Relaxed structures: amorphous Al65Sr35 oxide

A learned potential made each cell by melting and quenching, and DFT then relaxed it at 0 K.

A cell of the glass, with its volume free (Al28O57Sr15), relaxed in r2SCAN+rVV10:
100
Lattice="11.1752 0 0 0 11.1752 0 0 0 11.1752" pbc="T T T"
Al 9.138 10.975 0.032
Al 6.019 6.214 0.33
Sr 11.081 3.391 0.444
O 10.792 6 0.424
O 3.208 2.931 0.468
O 7.745 6.748 0.577
O 5.225 7.737 0.758
O 8.503 9.484 0.767
Sr 3.973 0.75 0.936
O 8.998 1.243 0.968
Sr 10.966 8.66 0.962
O 1.046 1.131 1.123
Sr 7.459 3.208 1.188
O 5.683 4.791 1.194
O 1.873 7.071 1.184
Sr 3.805 4.142 2.523
O 0.588 4.534 2.452
Al 1.068 6.235 2.533
Al 0.956 0.254 2.649
Al 9.391 0.83 2.604
O 10.528 10.642 2.561
Sr 3.763 8.22 2.673
O 2.559 10.658 2.742
O 9.746 2.54 3.091
O 10.989 7.275 3.14
Sr 7.706 8.904 3.217
O 5.116 0.28 3.386
O 6.87 2.693 3.586
O 2.489 6.207 3.554
O 8.083 0.216 3.656
Al 10.672 4.031 3.688
Al 3.485 0.298 4.069
Al 6.533 1.019 4.07
O 9.08 4.742 4.114
O 0.605 1.003 4.198
Al 8.44 3.119 4.218
O 3.13 2.07 4.289
O 5.778 8.026 4.358
O 4.626 5.154 4.779
Al 10.647 7.612 4.82
O 0.602 3.69 5.03
Al 1.531 2.143 5.083
Al 3.23 6.128 5.114
O 9.08 8.355 5.077
Sr 6.93 5.907 5.359
O 0.498 8.935 5.426
Sr 10.046 10.86 5.448
O 2.978 10.629 5.484
O 3.293 7.884 5.573
O 8.771 2.445 5.755
O 6.309 1.127 5.872
Al 5.034 8.284 5.927
Al 2.108 9.193 5.999
O 10.899 6.299 6.056
Sr 4.2 3.36 6.28
Al 0.714 4.891 6.381
O 2.417 5.306 6.445
Al 7.314 2.388 6.687
O 5.321 9.765 6.722
O 1.847 1.912 6.795
O 6.501 3.896 6.876
O 5.383 7.018 7.128
Al 6.478 10.934 7.089
O 8.229 10.714 7.187
O 8.022 6.534 7.688
Sr 9.863 8.084 7.687
O 1.961 9.416 7.715
Sr 3.416 0.199 7.831
O 0.165 3.934 7.755
O 10.529 1.01 7.939
Al 0.594 2.242 7.99
Sr 9.027 4.401 7.985
O 7.972 2.197 8.306
Al 8.876 0.7 8.367
O 5.755 0.611 8.467
Al 6.537 6.972 8.455
Sr 3.436 6.098 8.56
O 3.715 3.482 8.722
Sr 5.977 3.479 9.427
Al 2.185 9.031 9.391
O 3.776 8.33 9.53
O 6.684 8.402 9.588
O 1.259 2.084 9.688
O 5.811 5.929 9.724
O 1.079 7.746 9.8
O 8.106 11.167 9.824
O 9.363 7.579 10.013
Al 6.37 0.395 10.102
Al 2.641 3.36 10.087
O 1.83 4.926 10.228
O 2.31 10.621 10.207
O 8.836 4.389 10.489
Al 5.131 8.748 10.483
O 10.731 10.698 10.584
Al 0.996 0.51 10.65
Al 7.974 8.285 10.791
Al 9.199 6.032 10.92
Al 1.184 6.385 10.881
O 5.399 10.38 10.933
O 6.106 1.785 11.092

A cell of the glass, with its volume free (Al28O57Sr15), relaxed in r2SCAN+rVV10:
100
Lattice="11.0965 0 0 0 11.0965 0 0 0 11.0965" pbc="T T T"
O 1.085 4.321 0.13
O 3.764 4.545 0.526
O 6.795 5.516 0.537
O 9.51 6.388 0.682
O 8.578 10.512 0.655
Sr 7.974 2.957 0.928
O 1.976 6.938 0.917
Sr 4.269 1.524 0.975
O 10.302 2.242 0.951
Al 2.277 5.211 1.177
O 1.959 1.258 1.603
O 5.875 9.833 1.636
O 1.451 9.669 1.849
Sr 10.2 8.877 1.93
Al 7.398 10.698 1.933
Al 2.229 8.105 2.194
Al 9.566 5.745 2.314
O 6.924 1.226 2.379
Sr 6.723 7.486 2.362
O 3.97 8.257 2.433
Sr 0.616 2.903 2.718
O 8.29 4.629 2.746
O 0.058 5.281 2.747
O 4.873 2.945 2.824
O 3.872 0.197 2.93
Al 2.082 11.07 2.895
O 2.583 5.009 2.983
Al 4.712 9.801 2.996
O 9.027 7.168 3.24
O 8.109 9.647 3.15
Al 4.137 4.323 3.561
Al 6.049 1.995 3.715
O 1.36 7.521 3.688
O 5.493 5.516 3.799
O 1.01 0.987 4.099
Al 7.17 4.809 4.061
Al 1.031 5.741 4.174
O 2.404 9.887 4.387
O 5.456 9.354 4.545
O 10.681 9.769 4.534
O 6.916 3.221 4.702
Al 8.818 9.868 4.696
Al 1.089 8.88 4.842
O 9.066 0.508 4.895
Sr 4.018 7.472 4.942
Al 9.008 6.962 4.974
Al 10.807 0.427 5.077
O 5.588 1.023 5.077
O 3.677 3.732 5.178
O 0.839 4.149 5.227
O 10.521 6.194 5.289
O 7.689 5.879 5.402
Sr 3.085 1.262 5.515
O 2.197 6.08 5.792
O 8.743 8.496 5.813
Al 5.484 10.558 5.848
Al 2.424 4.273 6.307
Sr 7.856 1.785 6.422
Al 10.814 4.889 6.415
Sr 5.572 4.51 6.521
O 0.978 8.462 6.525
O 10.922 0.786 6.825
O 6.931 10.481 6.818
O 4.084 10.661 6.932
O 5.005 6.878 7.037
O 1.779 2.809 7.172
Al 1.513 6.959 7.199
O 9.919 3.606 7.31
Sr 7.148 7.708 7.53
Al 0.189 2.295 7.68
O 3.44 4.747 7.776
O 0.315 5.803 7.797
Sr 10.407 9.605 7.791
O 7.212 3.719 8.077
O 4.882 1.909 8.213
Al 3.963 6.341 8.349
Al 4.224 0.245 8.564
Al 8.748 4.403 8.603
O 2.505 7.276 8.608
Al 7.006 10.731 8.564
O 8.257 9.572 8.854
O 7.513 1.237 8.968
Al 6.316 2.504 9.026
O 8.42 6.12 8.988
O 5.486 10.309 9.317
O 0.354 2.203 9.415
Sr 2.816 3.075 9.431
O 3.015 0.54 9.795
O 4.975 6.233 9.773
O 9.375 3.968 10.143
Sr 0.324 6.622 10.181
O 10.441 8.989 10.34
O 5.798 3.207 10.529
Al 8.692 9.295 10.508
Al 10.837 3.224 10.738
Al 8.065 6.368 10.739
Sr 4.845 8.558 10.8
Al 5.318 4.904 10.909
Sr 0.806 0.215 10.968
O 7.507 8.042 10.974

A cell of the glass, with its volume free (Al28O57Sr15), relaxed in r2SCAN+rVV10:
100
Lattice="11.1873 0 0 0 11.1873 0 0 0 11.1873" pbc="T T T"
O 5.863 7.932 0.102
O 2.464 1.433 0.233
Sr 1.686 7.613 0.21
O 9.062 6.385 0.332
O 9.032 0.973 0.431
Al 7.91 10.754 0.393
O 6.862 4.294 0.506
Al 1.73 3.432 0.668
O 8.948 9.354 0.712
Al 2.044 10.971 0.697
O 0.065 2.886 0.838
O 1.34 5.247 0.93
O 0.317 11.078 0.947
Al 10.562 1.345 1.248
O 3.799 6.556 1.263
Al 5.356 7.361 1.644
O 6.728 0.021 1.659
Sr 4.473 1.622 1.832
O 3.003 3.652 1.962
Al 2.716 5.411 2.025
O 3.117 10.597 1.999
Al 6.766 4.513 2.245
Sr 10.532 5.032 2.355
O 0.67 7.95 2.399
O 6.275 6.176 2.514
O 5.339 8.853 2.627
Sr 10.3 9.747 2.849
O 10.331 1.136 2.97
O 8.338 4.286 2.97
Al 6.416 10.216 3.076
O 5.794 3.278 3.158
Al 3.871 9.722 3.245
Sr 8.077 1.819 3.354
O 2.209 5.893 3.609
Al 1.678 7.553 3.75
O 7.879 10.466 4.014
O 5.024 10.877 4.093
Al 0.108 1.678 4.331
O 0.077 3.452 4.306
O 3.002 8.638 4.26
Sr 7.848 6.293 4.39
O 1.786 1.298 4.489
Sr 2.562 3.589 4.498
O 9.288 8.402 4.858
Al 5.826 3.388 4.953
O 10.278 5.843 5.056
O 0.892 8.068 5.274
O 7.06 2.214 5.439
Al 7.992 9.425 5.444
O 6.239 4.955 5.535
O 6.29 8.916 5.493
O 10.496 1.009 5.746
Al 10.515 7.446 5.657
O 4.372 2.817 5.806
Al 11 4.403 5.759
Al 5.198 10.274 5.791
Al 2.419 8.611 6.18
O 3.62 9.961 6.454
O 1.346 4.643 6.62
Sr 5.428 6.856 6.739
O 3.071 7.076 6.715
Sr 1.724 0.61 6.751
O 7.875 6.817 6.848
O 9.995 3.571 6.927
Al 6.871 1.574 7.023
O 6.066 11.16 7.129
Al 9.966 1.797 7.21
O 8.351 9.608 7.223
O 10.415 7.57 7.429
Al 4.36 3.046 7.547
Sr 7.83 4.52 7.492
Al 2.442 5.668 7.555
O 1.488 9.204 7.715
O 8.383 1.38 7.845
Al 8.735 7.935 7.779
O 6.049 2.783 8.006
O 3.889 4.71 7.997
Al 7.038 10.153 8.331
O 0.028 1.493 8.417
O 3.404 1.707 8.35
Al 0.6 7.885 8.508
O 5.892 8.761 8.543
O 1.507 6.428 8.884
Sr 3.819 10.112 8.909
Sr 0.045 3.932 9.219
O 6.71 5.959 9.523
O 8.301 8.135 9.473
O 8.848 4.144 9.689
Al 6.58 7.698 9.783
Sr 10.851 10.779 9.803
O 7.259 10.825 9.929
O 10.911 8.28 10.025
Al 3.296 2.184 10.05
Sr 7.306 2.23 10.165
O 2.356 3.661 10.209
Sr 4.65 4.889 10.498
O 2.186 9.891 10.536
O 4.886 2.423 10.714
Al 7.974 5.257 10.686
Al 9.378 7.975 10.889

A cell of the glass, with its volume free (Al28O57Sr15), relaxed in r2SCAN+rVV10:
100
Lattice="11.1418 0 0 0 11.1418 0 0 0 11.1418" pbc="T T T"
Al 0.642 6.342 0.071
O 7.061 8.802 0.232
O 3.886 2.263 0.263
Sr 8.523 2.237 0.361
O 1.94 5.188 0.362
Al 6.612 10.478 0.527
O 4.912 10.885 0.494
Al 4.9 3.738 0.634
O 4.502 6.898 0.704
Al 10.698 9.816 0.979
Sr 1.081 2.925 1.121
O 6.497 3.397 1.314
Sr 3.61 9.039 1.266
Al 3.231 5.907 1.361
O 8.099 6.477 1.369
Al 4.245 0.976 1.516
O 10.863 0.375 1.579
Al 7.979 8.238 1.645
O 9.926 3.848 1.737
Al 9.642 5.669 1.695
O 0.012 6.731 1.781
O 9.444 9.118 1.88
O 1.064 9.314 1.948
O 4.086 4.528 1.987
O 2.828 0.282 2.225
O 7.067 10.779 2.218
Al 1.188 11.055 2.497
O 2.591 6.941 2.663
Al 1.022 7.727 2.827
O 5.12 1.616 2.872
Al 6.376 2.812 3.02
Sr 5.978 6.167 2.957
O 7.053 8.24 3.113
O 8.077 2.453 3.414
O 1.822 2.797 3.364
Al 9.454 3.584 3.408
Sr 9.157 0.031 3.488
Al 6.308 9.749 3.531
O 9.274 5.367 3.629
O 4.572 9.51 3.574
O 0.773 0.277 4.139
O 5.855 3.938 4.254
O 0.954 8.115 4.519
Sr 3.79 0.503 4.577
Al 0.888 2.017 4.57
O 10.45 2.75 4.554
Sr 3.033 4.437 4.571
O 6.882 10.242 5.125
Al 8.824 6.151 5.167
Sr 3.331 8.101 5.228
O 7.122 6.283 5.334
O 4.582 6.108 5.376
Al 5.919 5 5.643
O 9.432 0.095 5.865
O 0.872 5.573 5.945
Al 0.315 7.267 5.907
O 9.736 7.434 5.889
O 1.934 1.801 6.021
Sr 8.716 2.393 6.287
O 9.159 4.88 6.436
Sr 0.602 10.539 6.373
O 3.32 10.216 6.469
Al 7.928 10.651 6.457
Al 10.876 4.697 6.947
O 6.656 4.205 7.018
Sr 6.089 7.977 7.044
O 3.902 3.602 7.07
O 0.818 8.214 7.326
Al 2.825 2.327 7.406
O 10.864 3.008 7.354
O 7.17 0.828 7.501
Al 7.941 5.098 7.794
O 7.979 9.557 7.86
O 3.551 7.443 7.965
Al 3.804 10.411 8.118
O 7.598 6.675 8.391
O 0.283 0.519 8.503
O 3.734 1.081 8.49
O 10.773 5.473 8.505
Sr 5.851 2.705 8.579
Sr 9.726 7.953 8.648
Al 2.072 8.106 8.589
O 5.397 9.944 8.606
Al 0.264 2.225 8.792
Al 6.963 10.711 8.788
Sr 3.099 5.251 8.931
O 1.998 2.786 8.988
O 2.382 9.804 9.079
O 8.312 4.074 9.214
Al 9.958 4.503 9.708
Al 0.973 10.685 9.765
Al 2.97 1.623 10.025
O 1.386 7.322 9.999
O 10.603 2.92 10.188
O 5.029 4.408 10.172
O 7.321 0.324 10.352
O 10.891 9.636 10.422
Sr 6.496 6.474 10.56
O 1.757 0.707 10.8
O 10.153 5.673 10.994

A cell of the glass, with its volume free (Al28O57Sr15), relaxed in r2SCAN+rVV10:
100
Lattice="11.1397 0 0 0 11.1397 0 0 0 11.1397" pbc="T T T"
O 7.443 0.17 0.221
O 3.163 3.468 0.207
Al 5.174 6.185 0.19
O 3.524 6.681 0.17
Al 11.026 1.516 0.27
O 9.33 9.06 0.333
O 9.954 2.837 0.517
O 3.194 9.346 0.535
Sr 5.556 9.795 0.53
Al 6.932 1.73 0.825
O 5.241 2.131 1.243
Al 8.546 10.337 1.209
O 10.484 6.612 1.436
Al 3.115 7.857 1.412
Sr 1.341 4.659 1.503
O 0.992 1.06 1.559
O 8.192 4.695 1.609
Sr 8.07 7.05 1.63
O 0.433 9.418 1.725
O 5.57 5.902 1.882
Al 9.157 3.311 1.998
O 9.623 0.198 2.107
O 7.288 9.621 2.238
O 7.806 2.161 2.298
O 1.889 6.992 2.263
Al 0.333 7.735 2.319
Sr 3.198 1.465 2.354
Al 0.121 11.01 2.518
O 4.319 8.29 2.775
Sr 6.282 3.859 3.174
O 10.38 3.345 3.279
Al 5.302 6.885 3.3
O 2.056 3.04 3.835
O 6.846 7.53 3.864
Al 7.338 9.225 3.939
O 11.01 7.413 4.014
O 0.268 0.624 4.12
Al 0.456 2.404 4.136
Al 3.841 9.275 4.249
Sr 8.589 0.86 4.27
O 9.036 9.516 4.304
O 4.09 11.037 4.268
O 2.124 9.142 4.374
O 4.804 5.753 4.557
O 6.608 10.37 5.025
O 6.104 2.07 5.114
O 7.882 4.192 5.116
Al 1.29 7.807 5.087
Al 9.92 8.327 5.117
Sr 10.164 5.07 5.349
Al 5.408 0.467 5.355
O 2.163 6.399 5.581
O 4.453 8.242 5.583
Al 3.878 6.586 5.827
O 0.113 2.76 5.877
Sr 6.954 6.211 5.976
O 9.041 7.163 6.006
Sr 1.422 10.873 6.052
Al 7.185 3.003 6.228
Sr 2.505 3.883 6.205
O 0.181 8.745 6.155
O 8.475 1.837 6.674
O 4.909 0.367 7.035
Al 10.158 2.132 7.146
O 4.198 5.669 7.319
O 6.491 3.959 7.526
O 0.057 5.803 7.579
Sr 5.382 9.128 7.71
O 10.729 0.572 7.757
O 2.286 0.835 8.042
Sr 10.087 7.9 8.076
Al 4 0.823 8.45
O 10.069 3.314 8.426
Al 5.55 5.148 8.375
O 6.525 6.628 8.369
O 1.897 4.009 8.564
Al 0.185 4.494 8.704
O 3.291 8.527 8.657
O 7.706 9.089 8.795
Sr 8.319 0.284 9.058
Al 0.795 0.542 9.077
Sr 2.293 6.522 9.109
O 4.125 2.383 9.275
Al 7.412 7.556 9.581
O 4.378 10.754 9.668
Al 2.484 2.929 9.803
Al 2.981 9.65 9.939
O 1.33 10.223 9.914
O 1.06 1.967 10.135
Sr 8.454 4.158 10.12
O 5.312 4.837 10.148
O 8.855 6.625 10.068
O 0.276 7.952 10.212
O 6.737 2.587 10.443
O 0.154 5.16 10.355
O 10.399 0.141 10.468
Al 4.963 3.06 10.76
Al 10.465 6.633 10.835
O 6.304 7.523 10.963
Al 11.04 9.56 10.985

A cell of the glass, with its volume free (Al28O57Sr15), relaxed in r2SCAN+rVV10:
100
Lattice="11.1391 0 0 0 11.1391 0 0 0 11.1391" pbc="T T T"
Al 3.883 4.188 0.072
Al 4.325 7.054 0.134
O 5.391 3.357 0.38
O 0.476 0.831 0.461
O 3.125 0.552 0.593
O 6.357 0.843 0.879
Sr 7.591 4.609 0.969
O 9.298 6.458 0.993
O 5.757 6.826 1.092
O 1.231 9.551 1.154
O 9.138 0.623 1.296
O 2.945 7.267 1.306
Sr 5.976 9.465 1.395
Sr 1.008 2.965 1.502
O 0.887 5.641 1.534
O 3.099 4.225 1.636
Al 7.626 1.017 2.048
Al 10.403 5.728 2.185
Al 2.383 8.746 2.169
Al 3.271 0.426 2.418
O 9.967 4.002 2.435
Al 2.551 5.755 2.377
O 3.663 9.844 2.572
O 7.558 2.635 2.753
Al 5.744 6.501 2.809
Sr 10.997 10.881 2.798
Sr 5.064 3.396 2.876
O 1.828 1.207 3.081
O 6.839 5.229 3.271
O 4.164 5.94 3.269
O 4.599 1.084 3.382
O 7.261 10.975 3.378
O 6.285 8.002 3.501
Al 9.059 3.051 3.618
O 1.493 8.402 3.621
O 10.421 6.625 3.696
O 1.919 5.643 4.102
O 9.502 1.407 4.186
Al 5.724 0.172 4.322
Al 0.809 7.004 4.453
Sr 8.346 6.468 4.764
Al 8.269 0.378 4.916
O 4.31 3.965 5.124
O 8.886 4.019 5.111
Al 3.566 5.597 5.068
Al 5.602 8.278 5.069
Sr 2.037 2.574 5.322
O 5.145 9.966 5.268
O 6.71 1.088 5.494
O 4.303 7.206 5.591
Sr 2.755 9.262 5.592
Sr 6.563 3.508 5.69
O 8.812 10.158 5.851
O 1.024 7.478 6.13
O 6.866 7.869 6.191
O 1.378 10.945 6.628
O 0.113 3.187 6.693
Al 9.586 3.545 6.665
O 2.705 5.197 6.694
Al 8.16 8.842 6.816
O 9.436 7.63 6.965
O 3.444 1.742 7.084
O 8.453 2.378 7.355
Al 1.808 6.506 7.377
Sr 5.788 0.198 7.641
Al 2.573 0.389 7.731
O 6.261 4.87 7.664
Sr 10.958 9.651 7.832
O 9.157 4.901 7.939
Sr 4.12 3.821 8.017
O 3.73 10.179 7.996
Al 9.998 6.5 8.193
Sr 5.486 7.153 8.16
O 2.925 7.542 8.216
O 7.455 9.48 8.276
O 0.535 5.964 8.49
Al 7.546 4.771 8.818
Sr 0.653 3.37 8.913
Al 8.448 2.051 9.048
Al 3.186 8.975 9.138
O 2.002 0.792 9.375
O 4.875 1.586 9.524
O 7.426 0.712 9.618
O 9.851 7.532 9.612
O 7.368 3.265 9.806
O 1.623 9.426 9.765
Al 8.105 10.14 9.764
O 9.791 10.637 9.761
O 7.512 6.12 9.924
O 9.903 2.271 9.986
Al 3.316 1.537 10.271
O 2.739 3.204 10.297
O 4.036 5.65 10.279
O 4.426 8.523 10.323
Al 6.192 1.939 10.634
Sr 0.795 7.313 10.805
Al 8.531 7.331 10.754
Al 10.03 0.785 10.94
O 7.8 8.927 11.004
Al 1.6 10.758 10.986
